Relaxed structures: Ta3WMo8

Films of Ta3WMo8 with (001) faces were cut to different thicknesses. Each has the bulk's composition, and bare surfaces. Indices refer to the conventional cell of the ordered crystal (Immm). On the tetragonal axes of the simpler crystal in which Ta and W aren't told apart, (001) is of the type {001}. The in-plane lattice was held at the bulk's, and all atoms relaxed.

Ta3WMo8 (Immm), relaxed in PBEsol (GPAW):
{"group": "Immm", "cell": {"a": 4.471, "b": 8.951, "c": 9.51}, "sites": [["Mo", "4i", 0, 0, 0.332], ["Mo", "4j", 0, 0.5, 0.3294], ["Mo", "8l", 0, 0.2518, 0.1694], ["Ta", "2a", 0, 0, 0], ["Ta", "4h", 0, 0.2499, 0.5], ["W", "2d", 0, 0.5, 0]]}

The (001) surface of Ta3WMo8 (Immm), 4.8 Å film, relaxed in r2SCAN (VASP):
12
Lattice="4.5057 0 0 0 9.0116 0 0 0 16.2459" pbc="T T F"
Mo 0 0 6.588
Mo 2.253 1.952 6.597
Mo 2.253 7.059 6.597
Mo 0 4.506 6.73
W 2.253 0 8.123
Ta 0 2.214 8.123
Ta 2.253 4.506 8.123
Ta 0 6.798 8.123
Mo 0 4.506 9.516
Mo 2.253 1.952 9.649
Mo 2.253 7.059 9.649
Mo 0 0 9.658

The (001) surface of Ta3WMo8 (Immm), 4.8 Å film, relaxed in PBEsol (GPAW):
12
Lattice="4.4714 0 0 0 8.9513 0 0 0 16.2459" pbc="T T F"
Mo 0 0 6.616
Mo 2.236 2.012 6.629
Mo 2.236 6.939 6.629
Mo 0 4.476 6.7
W 2.236 0 8.123
Ta 0 2.215 8.123
Ta 2.236 4.476 8.123
Ta 0 6.737 8.123
Mo 0 4.476 9.546
Mo 0 0 9.63
Mo 2.236 2.012 9.617
Mo 2.236 6.939 9.617

The (001) surface of Ta3WMo8 (Immm), 9.5 Å film, relaxed in r2SCAN (VASP):
24
Lattice="4.5057 0 0 0 9.0116 0 0 0 21.0029" pbc="T T F"
Mo 0 0 6.515
Mo 2.253 1.751 6.563
Mo 0 4.506 6.589
Mo 2.253 7.261 6.563
Ta 0 2.279 8.044
Ta 2.253 4.506 7.977
Ta 0 6.733 8.044
W 2.253 0 8.266
Mo 2.253 2.256 9.744
Mo 0 4.506 9.708
Mo 2.253 6.755 9.744
Mo 0 0 9.807
Mo 2.253 4.506 11.196
Mo 2.253 0 11.295
Mo 0 2.25 11.259
Mo 0 6.762 11.259
W 0 4.506 12.737
Ta 0 0 13.026
Ta 2.253 2.227 12.959
Ta 2.253 6.785 12.959
Mo 2.253 0 14.414
Mo 0 2.755 14.44
Mo 0 6.256 14.44
Mo 2.253 4.506 14.488

The (001) surface of Ta3WMo8 (Immm), 9.5 Å film, relaxed in PBEsol (GPAW):
24
Lattice="4.4714 0 0 0 8.9513 0 0 0 21.0029" pbc="T T F"
Mo 0 0 6.574
Mo 2.236 1.794 6.608
Mo 0 4.476 6.634
Mo 2.236 7.158 6.608
Ta 2.236 4.476 8.012
Ta 0 2.264 8.075
Ta 0 6.687 8.075
W 2.236 0 8.263
Mo 2.236 2.238 9.748
Mo 0 4.476 9.712
Mo 2.236 6.713 9.748
Mo 0 0 9.798
Mo 2.236 4.476 11.205
Mo 2.236 0 11.291
Mo 0 2.238 11.255
Mo 0 6.714 11.255
W 0 4.476 12.74
Ta 2.236 2.212 12.928
Ta 2.236 6.74 12.928
Ta 0 0 12.991
Mo 2.236 0 14.368
Mo 0 2.682 14.395
Mo 2.236 4.476 14.429
Mo 0 6.269 14.395

The (001) surface of Ta3WMo8 (Immm), 14.3 Å film, relaxed in r2SCAN (VASP):
36
Lattice="4.5057 0 0 0 9.0116 0 0 0 25.76" pbc="T T F"
Mo 0 0 6.478
Mo 2.253 1.747 6.523
Mo 2.253 7.265 6.523
Mo 0 4.506 6.576
Ta 0 2.272 8.025
Ta 2.253 4.506 7.972
Ta 0 6.74 8.025
W 2.253 0 8.226
Mo 0 0 9.745
Mo 2.253 2.263 9.718
Mo 0 4.506 9.707
Mo 2.253 6.749 9.718
Mo 0 2.282 11.245
Mo 2.253 4.506 11.239
Mo 0 6.729 11.245
Mo 2.253 0 11.262
Ta 0 0 12.88
Ta 2.253 2.257 12.88
W 0 4.506 12.88
Ta 2.253 6.755 12.88
Mo 2.253 0 14.498
Mo 0 2.282 14.515
Mo 2.253 4.506 14.521
Mo 0 6.729 14.515
Mo 0 0 16.015
Mo 2.253 2.263 16.042
Mo 2.253 6.749 16.042
Mo 0 4.506 16.053
W 2.253 0 17.534
Ta 0 2.272 17.735
Ta 0 6.74 17.735
Ta 2.253 4.506 17.788
Mo 2.253 1.747 19.237
Mo 0 4.506 19.183
Mo 2.253 7.265 19.237
Mo 0 0 19.282

The (001) surface of Ta3WMo8 (Immm), 14.3 Å film, relaxed in PBEsol (GPAW):
36
Lattice="4.4714 0 0 0 8.9513 0 0 0 25.76" pbc="T T F"
Mo 0 0 6.568
Mo 2.236 1.795 6.599
Mo 0 4.476 6.648
Mo 2.236 7.156 6.599
Ta 2.236 4.476 8.029
Ta 0 2.257 8.082
Ta 0 6.694 8.082
W 2.236 0 8.248
Mo 2.236 2.244 9.747
Mo 0 4.476 9.734
Mo 2.236 6.707 9.747
Mo 0 0 9.766
Mo 2.236 0 11.281
Mo 0 2.266 11.268
Mo 2.236 4.476 11.261
Mo 0 6.685 11.268
Ta 0 0 12.88
Ta 2.236 2.245 12.88
W 0 4.476 12.88
Ta 2.236 6.707 12.88
Mo 2.236 0 14.479
Mo 0 2.266 14.492
Mo 2.236 4.476 14.499
Mo 0 6.685 14.492
Mo 0 0 15.994
Mo 2.236 2.244 16.013
Mo 0 4.476 16.026
Mo 2.236 6.707 16.013
W 2.236 0 17.512
Ta 0 2.257 17.678
Ta 2.236 4.476 17.731
Ta 0 6.694 17.678
Mo 0 4.476 19.112
Mo 0 0 19.192
Mo 2.236 1.795 19.161
Mo 2.236 7.156 19.161
